Relaxed structures: F-43m ZnSe(110) on P63mc GaN(11-20)

4 cells of ZnSe(110) on 3 of GaN(11-20), with [001] along [1-100]; the film is strained by −2.4% and −2.6% in the plane and +1.9% along its normal. The learned potential PET-MAD placed the film on the substrate, for up to three pairs of terminations. DFT then relaxed up to 6 Å on each side of the interface, with the rest of the substrate held and the rest of the film rigid, and the same atoms of each slab alone.

The strained slab of F-43m ZnSe(110) alone (40 Se and 40 Zn atoms), relaxed in r2SCAN+rVV10:
80
Lattice="0 5.512 0 -15.5482 0 0 0 0 32" pbc="T T F"
Se -13.184 0.288 6.664
Se -9.298 0.287 6.663
Se -5.411 0.287 6.664
Se -1.523 0.287 6.664
Zn -15.129 4.652 7.327
Zn -11.242 4.652 7.327
Zn -7.355 4.652 7.327
Zn -3.468 4.652 7.327
Zn -13.179 1.46 8.788
Zn -9.292 1.46 8.788
Zn -5.406 1.46 8.788
Zn -1.519 1.46 8.789
Se -15.124 2.898 8.925
Se -11.236 2.898 8.924
Se -7.35 2.899 8.924
Se -3.463 2.897 8.925
Se -13.179 0.17 10.893
Se -9.292 0.17 10.893
Se -5.404 0.169 10.893
Se -1.518 0.17 10.893
Zn -15.122 4.252 10.949
Zn -11.235 4.252 10.949
Zn -7.347 4.252 10.949
Zn -3.46 4.252 10.948
Zn -13.179 1.478 12.95
Zn -9.292 1.478 12.95
Zn -5.405 1.478 12.95
Zn -1.518 1.478 12.95
Se -15.122 2.901 12.95
Se -11.235 2.901 12.95
Se -7.348 2.901 12.95
Se -3.461 2.901 12.95
Se -13.179 0.145 14.984
Se -9.292 0.145 14.984
Se -5.405 0.145 14.984
Se -1.518 0.145 14.984
Zn -15.122 4.234 14.984
Zn -11.235 4.234 14.984
Zn -7.348 4.234 14.984
Zn -3.461 4.234 14.984
Zn -13.179 1.478 17.018
Zn -9.292 1.478 17.018
Zn -5.405 1.478 17.018
Zn -1.518 1.478 17.018
Se -15.122 2.901 17.019
Se -11.235 2.901 17.019
Se -7.348 2.901 17.019
Se -3.461 2.901 17.019
Se -13.179 0.145 19.053
Se -9.292 0.145 19.053
Se -5.405 0.145 19.053
Se -1.518 0.145 19.053
Zn -15.122 4.234 19.053
Zn -11.235 4.234 19.053
Zn -7.348 4.234 19.053
Zn -3.461 4.234 19.053
Zn -13.178 1.493 21.054
Zn -9.291 1.493 21.054
Zn -5.404 1.493 21.054
Zn -1.517 1.493 21.054
Se -15.122 2.924 21.109
Se -11.235 2.924 21.109
Se -7.348 2.924 21.109
Se -3.461 2.924 21.109
Se -13.18 0.138 23.078
Se -9.293 0.138 23.078
Se -5.406 0.138 23.078
Se -1.519 0.138 23.078
Zn -15.123 4.212 23.213
Zn -11.236 4.212 23.213
Zn -7.349 4.212 23.213
Zn -3.462 4.212 23.213
Zn -13.186 1.892 24.675
Zn -9.299 1.892 24.675
Zn -5.412 1.892 24.675
Zn -1.524 1.892 24.675
Se -15.128 3.039 25.337
Se -11.241 3.039 25.337
Se -7.354 3.039 25.337
Se -3.467 3.039 25.337
